Relaxed structures: Pm-3m TiRu(110) on C2/m SrBi2O4(100)

2 cells of TiRu(110) on 1 of SrBi2O4(100), with [1-10] along [010]; the film is strained by +0.1% and −1.5% in the plane and +0.4% along its normal. The learned potential PET-MAD placed the film on the substrate, for up to three pairs of terminations. DFT then relaxed up to 6 Å on each side of the interface, with the rest of the substrate held and the rest of the film rigid, and the same atoms of each slab alone.

The interface (8 Bi, 16 O, 12 Ru, 4 Sr and 12 Ti atoms), relaxed in r2SCAN+rVV10:
52
Lattice="4.3374 0 0 0 6.0357 0 0 0 43.2" pbc="T T F"
Bi 2.169 3.102 6.846
O 0.003 3.734 7.144
O 2.171 5.21 7.19
Bi 4.337 5.894 7.271
O 2.171 2.382 8.74
O 0.001 5.843 9.284
Sr 0.001 3.428 9.904
Sr 2.17 0.557 10.426
O 2.169 4.189 11.054
O 0 1.597 11.594
Bi 2.169 4.112 13.069
O 2.169 0.244 13.221
O 0 4.797 13.215
Bi 0 0.891 13.508
Bi 0 3.786 16.397
O 2.169 4.433 16.683
O 0 5.916 16.689
Bi 2.169 0.565 16.836
O 0 3.08 18.311
O 2.178 0.521 18.855
Sr 2.18 4.135 19.509
Sr 4.317 1.18 19.94
O 0.018 4.959 20.723
O 2.886 2.641 21.32
Bi 4.022 4.057 22.564
Bi 2.04 1.042 22.963
O 2.091 4.777 23.341
O 4.174 0.283 23.36
Ti 4.217 0.455 25.224
Ru 2.07 4.881 25.511
Ru 2.071 1.922 25.58
Ti 4.271 3.386 25.553
Ti 2.081 0.429 27.586
Ru 4.254 4.969 27.648
Ru 4.252 1.947 27.671
Ti 2.09 3.465 27.672
Ti 4.253 0.442 29.802
Ru 2.086 1.948 29.833
Ti 4.256 3.457 29.819
Ru 2.086 4.972 29.823
Ti 2.084 0.445 31.993
Ru 4.255 1.954 31.967
Ti 2.084 3.462 31.993
Ru 4.255 4.971 31.967
Ru 2.086 1.953 34.142
Ru 2.086 4.97 34.142
Ti 4.254 0.446 34.206
Ti 4.254 3.464 34.206
Ru 4.253 1.951 36.174
Ru 4.253 4.969 36.174
Ti 2.087 0.444 36.347
Ti 2.087 3.462 36.347

The strained slab of Pm-3m TiRu(110) alone (12 Ru and 12 Ti atoms), relaxed in r2SCAN+rVV10:
24
Lattice="4.3374 0 0 0 6.0357 0 0 0 24" pbc="T T F"
Ti 4.327 0.738 6.547
Ti 4.327 3.756 6.547
Ru 2.157 2.247 6.706
Ru 2.157 5.265 6.706
Ti 2.158 0.738 8.714
Ti 2.158 3.756 8.714
Ru 4.327 2.247 8.754
Ru 4.327 5.265 8.754
Ti 4.326 0.739 10.905
Ru 2.158 2.248 10.919
Ti 4.326 3.757 10.905
Ru 2.158 5.265 10.919
Ti 2.157 0.739 13.085
Ru 4.328 2.248 13.059
Ti 2.157 3.757 13.085
Ru 4.328 5.266 13.059
Ru 2.158 2.247 15.234
Ru 2.158 5.265 15.234
Ti 4.327 0.74 15.297
Ti 4.327 3.758 15.297
Ru 4.326 2.245 17.266
Ru 4.326 5.263 17.266
Ti 2.16 0.738 17.438
Ti 2.16 3.756 17.438
